Relaxed surfaces of Sc2Pt4Al3 (Cmce)

Miller indices refer to the conventional cell with roughly a = 5.5 Å, b = 14.8 Å, c = 7.5 Å. A slab's termination, or an adsorbate's site, needn't be the most stable one. Unless it was free, the lattice is the bulk crystal's, which may come from another functional.

A (151) slab (24 Al, 32 Pt and 16 Sc atoms), relaxed in r2SCAN:
72
Lattice="9.2167 0 0 -1.2229 13.2078 0 0 0 23.8942" pbc="T T F"
Al 1.134 1.317 7.588
Pt -0.372 6.725 7.842
Al 5.641 1.854 7.934
Pt 5.895 9.912 7.906
Pt 0.564 12.111 8.037
Sc 4.326 4.926 8.173
Al 1.855 7.494 8.177
Pt 4.877 12.632 8.223
Al 6.5 7.393 8.347
Sc 3.122 10.423 8.315
Pt 3.125 2.477 8.44
Al 7.363 12.57 8.465
Sc -0.71 9.58 8.579
Pt 8.14 1.965 8.669
Sc 0.807 4.159 8.652
Pt 6.995 4.965 8.754
Pt 4.177 7.887 8.819
Al 3.793 0.07 8.916
Al 5.701 11.025 9.998
Pt 5.526 3.096 10.075
Pt 2.616 6.002 10.073
Al 1.044 11.354 10.277
Sc -0.338 6.717 10.448
Pt 1.655 8.899 10.354
Sc 0.92 1.295 10.549
Pt 6.624 8.689 10.64
Al 3.211 3.643 10.747
Al 7.828 3.615 10.73
Sc 6.73 0.592 10.9
Sc 5.442 6.022 10.954
Al 4.092 9.113 11.042
Pt 7.807 11.81 10.979
Pt 3.489 11.581 11.051
Pt 3.792 1.262 11.169
Pt 0.905 4.271 11.403
Al -0.427 9.53 11.625
Al 2.402 7.321 12.269
Pt 1.07 12.579 12.492
Pt 8.622 2.381 12.726
Pt 7.702 5.27 12.843
Pt 3.384 5.041 12.915
Al 7.099 7.738 12.853
Sc 5.75 10.829 12.94
Sc 5.684 3.051 12.994
Al 9.203 0 13.148
Al 4.586 0.028 13.165
Sc 2.278 2.348 13.345
Pt 4.567 8.162 13.254
Sc 2.313 10.134 13.446
Pt 0.319 7.952 13.54
Al 0.93 5.496 13.617
Pt 6.888 0.547 13.82
Pt -0.641 10.849 13.821
Al 5.49 5.825 13.896
Al 8.621 3.573 14.978
Pt 7.014 8.964 15.075
Pt 4.197 11.885 15.14
Pt 4.274 1.678 15.225
Sc 1.167 12.692 15.242
Sc 2.684 7.27 15.316
Al 3.829 4.28 15.429
Pt 0.072 1.166 15.454
Al 4.691 9.458 15.547
Sc 8.069 6.428 15.579
Pt 6.315 4.219 15.672
Al 0.12 9.356 15.717
Sc 6.865 11.925 15.721
Pt 1.411 4.74 15.857
Al 6.773 1.789 15.96
Pt 5.296 6.939 15.988
Pt 2.346 10.125 16.053
Al 2.064 2.326 16.306

A (151) slab with F added as an adsorbate (24 Al, 1 F, 32 Pt and 16 Sc atoms), relaxed in r2SCAN with the first 36 atoms held:
73
Lattice="9.2167 0 0 -1.2229 13.2078 0 0 0 23.8942" pbc="T T F"
Al 1.134 1.317 6.338
Pt -0.372 6.725 6.592
Al 5.641 1.854 6.684
Pt 5.895 9.912 6.656
Pt 0.564 12.111 6.787
Sc 4.326 4.926 6.923
Al 1.855 7.494 6.927
Pt 4.877 12.632 6.973
Al 6.5 7.393 7.097
Sc 3.122 10.423 7.065
Pt 3.125 2.477 7.19
Al 7.363 12.57 7.215
Sc -0.71 9.58 7.329
Pt 8.14 1.965 7.419
Sc 0.807 4.159 7.402
Pt 6.995 4.965 7.504
Pt 4.177 7.887 7.569
Al 3.793 0.07 7.666
Al 5.701 11.025 8.748
Pt 5.526 3.096 8.825
Pt 2.616 6.002 8.823
Al 1.044 11.354 9.027
Pt 1.655 8.899 9.104
Sc -0.338 6.717 9.198
Sc 0.92 1.295 9.299
Pt 6.624 8.689 9.39
Al 3.211 3.643 9.497
Al 7.828 3.615 9.48
Sc 6.73 0.592 9.65
Sc 5.442 6.022 9.704
Pt 7.807 11.81 9.729
Al 4.092 9.113 9.792
Pt 3.489 11.581 9.801
Pt 3.792 1.262 9.919
Pt 0.905 4.271 10.153
Al -0.427 9.53 10.375
Al 2.444 7.326 11.021
Pt 1.062 12.581 11.243
Pt 8.594 2.364 11.435
Pt 7.71 5.283 11.577
Al 7.104 7.741 11.594
Sc 5.673 3.04 11.741
Pt 3.393 5.027 11.669
Sc 5.758 10.858 11.731
Al 7.967 13.194 11.903
Al 4.543 0.029 11.968
Pt 4.59 8.179 12.017
Sc 2.27 2.306 12.119
Pt 0.339 7.947 12.239
Sc 2.326 10.162 12.205
Al 0.946 5.515 12.347
Pt -0.606 10.837 12.546
Pt 6.872 0.529 12.591
Al 5.497 5.827 12.647
Al 8.548 3.679 13.639
Pt 7.052 8.971 13.805
Pt 4.21 11.868 13.92
Pt 4.258 1.669 14
Pt 0.067 1.352 14.094
Sc 2.698 7.276 14.07
Al 3.811 4.28 14.171
Sc 1.02 12.6 14.199
Sc 8.091 6.463 14.336
Al 4.753 9.467 14.314
Al 0.179 9.293 14.413
Pt 6.285 4.265 14.467
Pt 1.384 4.75 14.586
Sc 7.072 11.942 14.576
Al 6.779 1.843 14.677
Pt 5.325 6.956 14.735
Pt 2.404 10.053 14.81
Al 2.07 2.359 15.064
F -0.39 11.941 15.609

A (151) slab with F added as an adsorbate (24 Al, 1 F, 32 Pt and 16 Sc atoms), relaxed in r2SCAN with the first 36 atoms held:
73
Lattice="9.2167 0 0 -1.2229 13.2078 0 0 0 23.8942" pbc="T T F"
Al 1.134 1.317 6.338
Pt -0.372 6.725 6.592
Al 5.641 1.854 6.684
Pt 5.895 9.912 6.656
Pt 0.564 12.111 6.787
Sc 4.326 4.926 6.923
Al 1.855 7.494 6.927
Pt 4.877 12.632 6.973
Al 6.5 7.393 7.097
Sc 3.122 10.423 7.065
Pt 3.125 2.477 7.19
Al 7.363 12.57 7.215
Sc -0.71 9.58 7.329
Pt 8.14 1.965 7.419
Sc 0.807 4.159 7.402
Pt 6.995 4.965 7.504
Pt 4.177 7.887 7.569
Al 3.793 0.07 7.666
Al 5.701 11.025 8.748
Pt 5.526 3.096 8.825
Pt 2.616 6.002 8.823
Al 1.044 11.354 9.027
Pt 1.655 8.899 9.104
Sc -0.338 6.717 9.198
Sc 0.92 1.295 9.299
Pt 6.624 8.689 9.39
Al 3.211 3.643 9.497
Al 7.828 3.615 9.48
Sc 6.73 0.592 9.65
Sc 5.442 6.022 9.704
Pt 7.807 11.81 9.729
Al 4.092 9.113 9.792
Pt 3.489 11.581 9.801
Pt 3.792 1.262 9.919
Pt 0.905 4.271 10.153
Al -0.427 9.53 10.375
Al 2.382 7.322 11.015
Pt 1.074 12.576 11.243
Pt 8.626 2.367 11.463
Pt 7.671 5.231 11.565
Al 7.103 7.697 11.583
Sc 5.664 3.036 11.727
Pt 3.382 5.054 11.685
Sc 5.762 10.855 11.679
Al 4.601 0.019 11.897
Al -1.221 13.189 11.911
Pt 4.561 8.136 12.005
Sc 2.257 2.369 12.114
Sc 2.292 10.123 12.155
Al 0.875 5.522 12.342
Pt 0.302 7.975 12.312
Pt 6.903 0.552 12.565
Pt -0.572 10.841 12.65
Al 5.505 5.804 12.664
Al 8.585 3.594 13.693
Pt 6.952 9.054 13.708
Pt 4.175 11.943 13.922
Pt 4.316 1.622 13.977
Sc 2.716 7.195 14.029
Sc 1.183 12.679 13.996
Pt 0.084 1.19 14.207
Al 3.874 4.186 14.172
Al 4.622 9.489 14.266
Sc 8.1 6.465 14.436
Pt 6.33 4.26 14.48
Pt 1.47 4.625 14.501
Sc 6.836 11.968 14.467
Al 0.09 9.172 14.592
Al 6.782 1.81 14.718
Pt 5.318 6.985 14.724
Pt 2.273 10.164 14.716
Al 2.118 2.262 15.079
F -0.173 7.744 15.734

A (151) slab with F added as an adsorbate (24 Al, 1 F, 32 Pt and 16 Sc atoms), relaxed in r2SCAN with the first 36 atoms held:
73
Lattice="9.2167 0 0 -1.2229 13.2078 0 0 0 23.8942" pbc="T T F"
Al 1.134 1.317 6.338
Pt -0.372 6.725 6.592
Al 5.641 1.854 6.684
Pt 5.895 9.912 6.656
Pt 0.564 12.111 6.787
Sc 4.326 4.926 6.923
Al 1.855 7.494 6.927
Pt 4.877 12.632 6.973
Al 6.5 7.393 7.097
Sc 3.122 10.423 7.065
Pt 3.125 2.477 7.19
Al 7.363 12.57 7.215
Sc -0.71 9.58 7.329
Pt 8.14 1.965 7.419
Sc 0.807 4.159 7.402
Pt 6.995 4.965 7.504
Pt 4.177 7.887 7.569
Al 3.793 0.07 7.666
Al 5.701 11.025 8.748
Pt 5.526 3.096 8.825
Pt 2.616 6.002 8.823
Al 1.044 11.354 9.027
Pt 1.655 8.899 9.104
Sc -0.338 6.717 9.198
Sc 0.92 1.295 9.299
Pt 6.624 8.689 9.39
Al 3.211 3.643 9.497
Al 7.828 3.615 9.48
Sc 6.73 0.592 9.65
Sc 5.442 6.022 9.704
Pt 7.807 11.81 9.729
Al 4.092 9.113 9.792
Pt 3.489 11.581 9.801
Pt 3.792 1.262 9.919
Pt 0.905 4.271 10.153
Al -0.427 9.53 10.375
Al 2.414 7.321 11.016
Pt 1.057 12.585 11.239
Pt 8.613 2.368 11.461
Pt 7.711 5.261 11.592
Al 7.103 7.715 11.578
Sc 5.691 3.039 11.74
Pt 3.391 5.037 11.664
Sc 5.768 10.841 11.732
Al 4.577 0.025 11.908
Al 7.958 13.189 11.903
Pt 4.575 8.151 12.002
Sc 2.28 2.346 12.103
Sc 2.313 10.137 12.179
Pt 0.323 7.936 12.269
Al 0.94 5.495 12.359
Pt 6.869 0.542 12.587
Al 5.499 5.819 12.638
Pt -0.615 10.847 12.594
Al 8.628 3.603 13.703
Pt 7.007 8.941 13.762
Pt 4.16 11.865 13.869
Pt 4.287 1.686 13.966
Sc 1.164 12.696 13.989
Pt 0.101 1.212 14.139
Sc 2.678 7.272 14.067
Al 3.843 4.282 14.19
Sc 8.088 6.437 14.331
Al 4.689 9.445 14.278
Pt 6.328 4.238 14.423
Al 0.108 9.32 14.458
Pt 1.425 4.749 14.599
Al 6.802 1.827 14.687
Pt 5.294 6.928 14.729
Sc 6.878 11.922 14.723
Pt 2.338 10.087 14.785
Al 2.073 2.339 15.056
F 7.101 11.6 16.511
